Relaxed crystal structures

Li2O (P63/mmc), relaxed in r2SCAN:
{"group": "P6_3/mmc", "cell": {"a": 3.19, "c": 5.187}, "sites": [["Li", "2a", 0, 0, 0], ["Li", "2d", "1/3", "2/3", 0.75], ["O", "2c", "1/3", "2/3", 0.25]]}

Li2O (P63mc), relaxed in r2SCAN:
{"group": "P6_3mc", "cell": {"a": 3.141, "c": 5.792}, "sites": [["Li", "2a", 0, 0, 0.083], ["Li", "2b", "1/3", "2/3", 0.8146], ["O", "2b", "1/3", "2/3", 0.1815]]}

Li3CuO2 (R-3m), relaxed in r2SCAN:
{"group": "R-3m", "cell": {"a": 3.293, "c": 17.722}, "sites": [["Cu", "3a", 0, 0, 0], ["Li", "3b", 0, 0, 0.5], ["Li", "6c", 0, 0, 0.2361], ["O", "6c", 0, 0, 0.1038]]}
